Relaxed surfaces of W5Ge3 (I4/mcm)

Miller indices refer to the conventional cell with roughly a = 6.5 Å, c = 11.7 Å. A slab's termination, or an adsorbate's site, needn't be the most stable one. Unless it was free, the lattice is the bulk crystal's, which may come from another functional.

A (001) slab (12 Ge and 20 W atoms), relaxed in r2SCAN with the first 12 atoms held:
32
Lattice="6.3226 0 0 0 6.3226 0 0 0 25.0545" pbc="T T F"
W 0 0 11.546
Ge 2.29 0.871 11.546
Ge 5.451 2.29 11.546
W 3.161 3.161 11.546
Ge 0.871 4.033 11.546
Ge 4.033 5.451 11.546
W 4.215 1.054 13.508
W 1.054 2.107 13.508
W 5.269 4.215 13.508
W 2.107 5.269 13.508
Ge 0 0 14.615
Ge 3.161 3.161 14.615
Ge 0 0 6.591
Ge 3.161 3.161 6.591
W 2.146 1.015 7.644
W 5.308 2.146 7.644
W 1.015 4.176 7.644
W 4.176 5.308 7.644
W 4.242 1.081 9.518
W 1.081 2.081 9.518
W 5.242 4.242 9.518
W 2.081 5.242 9.518
W 2.166 0.996 15.826
W 5.327 2.166 15.826
W 0.996 4.157 15.826
W 4.157 5.327 15.826
W 0 0 17.204
W 3.161 3.161 17.204
Ge 4.059 0.898 17.942
Ge 0.898 2.264 17.942
Ge 5.425 4.059 17.942
Ge 2.264 5.425 17.942

A (114) slab (30 Ge and 50 W atoms), relaxed in r2SCAN with the first 28 atoms held:
80
Lattice="8.9415 0 0 4.4707 10.8457 0 0 0 27.5299" pbc="T T F"
W 9.687 10.113 11.587
W 12.667 10.113 11.587
W 2.235 2.978 11.726
Ge 6.706 6.333 11.802
W 6.706 8.885 12.431
Ge 3.468 5.317 12.5
Ge 9.945 5.317 12.5
W 6.706 1.749 12.569
Ge 6.706 4.301 13.197
W 11.177 7.656 13.274
W 0.745 0.521 13.412
W 3.726 0.521 13.412
W 4.471 3.474 13.765
W 8.941 3.474 13.765
Ge 4.471 8.897 13.765
Ge 8.941 8.897 13.765
W 5.216 6.428 14.117
W 8.196 6.428 14.117
Ge 2.235 2.647 14.333
W 11.177 10.138 14.256
Ge 5.474 1.631 15.03
Ge 7.938 1.631 15.03
W 2.235 5.199 14.961
W 6.706 8.909 15.099
Ge 2.235 0.615 15.728
W 6.706 3.97 15.804
W 3.726 7.681 15.943
W 9.687 7.681 15.943
Ge 4.759 5.066 7.841
Ge 8.653 5.066 7.841
Ge 2.235 1.03 7.935
W 2.235 4.944 7.877
Ge 11.177 9.803 8.359
W 6.706 3.633 8.652
W 3.587 7.235 8.742
W 9.825 7.235 8.742
W 4.486 0.269 9.08
W 8.927 0.269 9.08
W 3.642 2.927 9.139
W 9.77 2.927 9.139
W 6.706 6.205 9.294
Ge 5.48 8.889 9.665
Ge 7.933 8.889 9.665
W 6.706 1.342 9.935
W 11.177 5.468 10.223
Ge 11.177 8.286 10.646
W 2.235 0.399 10.663
W 5.272 4.305 10.719
W 8.141 4.305 10.719
Ge 4.478 1.828 11.302
Ge 8.934 1.828 11.302
W 4.437 7.316 11.408
W 8.975 7.316 11.408
W 4.445 10.482 16.085
W 8.967 10.482 16.085
Ge 4.461 5.127 16.294
Ge 8.951 5.127 16.294
W 3.661 2.634 16.818
W 9.751 2.634 16.818
W 6.706 6.577 16.772
Ge 11.177 9.525 16.834
W 6.706 1.441 17.311
W 11.177 5.603 17.68
Ge 5.513 8.929 17.796
Ge 7.899 8.929 17.796
W 2.235 0.599 18.206
W 5.299 3.952 18.471
W 8.113 3.952 18.471
W 4.41 6.823 18.485
W 9.003 6.823 18.485
W 9.796 10.452 18.754
W 12.558 10.452 18.754
W 2.235 3.189 19.032
Ge 11.177 8.101 19.18
Ge 6.706 5.985 19.448
Ge 4.176 1.696 19.65
Ge 9.236 1.696 19.65
W 6.706 1.934 19.653
Ge 3.55 5.142 20.152
Ge 9.863 5.142 20.152

A (103) slab (24 Ge and 40 W atoms), relaxed in r2SCAN with the first 24 atoms held:
64
Lattice="6.3226 0 0 -3.1613 11.2971 0 0 0 28.6227" pbc="T T F"
Ge -0.871 5.258 11.922
W 2.107 8.825 11.951
W 2.107 1.384 12.092
Ge 0 10.311 12.307
W -1.054 7.94 12.523
W 5.269 0.5 12.664
Ge 2.29 4.067 12.693
W 0 3.335 13.166
Ge 4.033 2.604 13.64
W 1.054 6.171 13.668
W -2.107 10.028 13.809
Ge 3.161 7.657 14.025
W 4.215 5.286 14.241
Ge 0.871 1.413 14.41
W 1.054 9.143 14.382
W 3.161 0.681 14.884
W 2.107 3.517 15.386
Ge 2.29 11.247 15.357
W -1.054 7.374 15.527
Ge 0 5.003 15.743
W 5.269 2.632 15.959
W 2.107 6.489 16.1
Ge -0.871 10.056 16.128
W 3.161 9.325 16.602
Ge 4.055 0.976 7.529
W 0.742 4.797 7.983
Ge 3.323 4.526 8.231
Ge -0.808 10.519 8.229
W 0.079 0.357 8.466
Ge 2.249 9.3 8.505
W 5.261 2.945 8.665
W 2.118 6.714 9.121
W 2.236 1.885 9.258
W -1 5.832 9.432
Ge -2.248 8.099 9.994
W 0.13 8.919 10.015
W 4.356 0.04 10.138
W 1.318 4.106 10.308
Ge -0.035 1.886 10.739
W -2.202 10.659 10.688
W 4.02 3.287 10.837
Ge 0.792 6.765 11.142
W 3.17 6.232 11.694
Ge 0.881 8.509 17.138
W 0.859 0.903 17.166
Ge 3.149 2.132 17.37
W 4.173 4.634 17.414
Ge 3.894 7.207 17.737
W 1.161 11.093 17.867
W 1.176 3.935 17.988
W 0.006 6.437 18.237
W -1.171 9.439 18.611
W 5.415 2.038 18.805
W 1.991 1.025 19.446
W 2.388 8.8 19.419
W 3.199 3.652 19.603
Ge 2.159 6.011 19.592
Ge -0.724 4.505 19.976
W -1.76 6.832 20.076
W 1.046 10.773 20.281
W -2.05 9.923 20.766
Ge 1.074 3.109 21.029
Ge 0.08 8.385 20.952
Ge -0.078 0.907 21.079
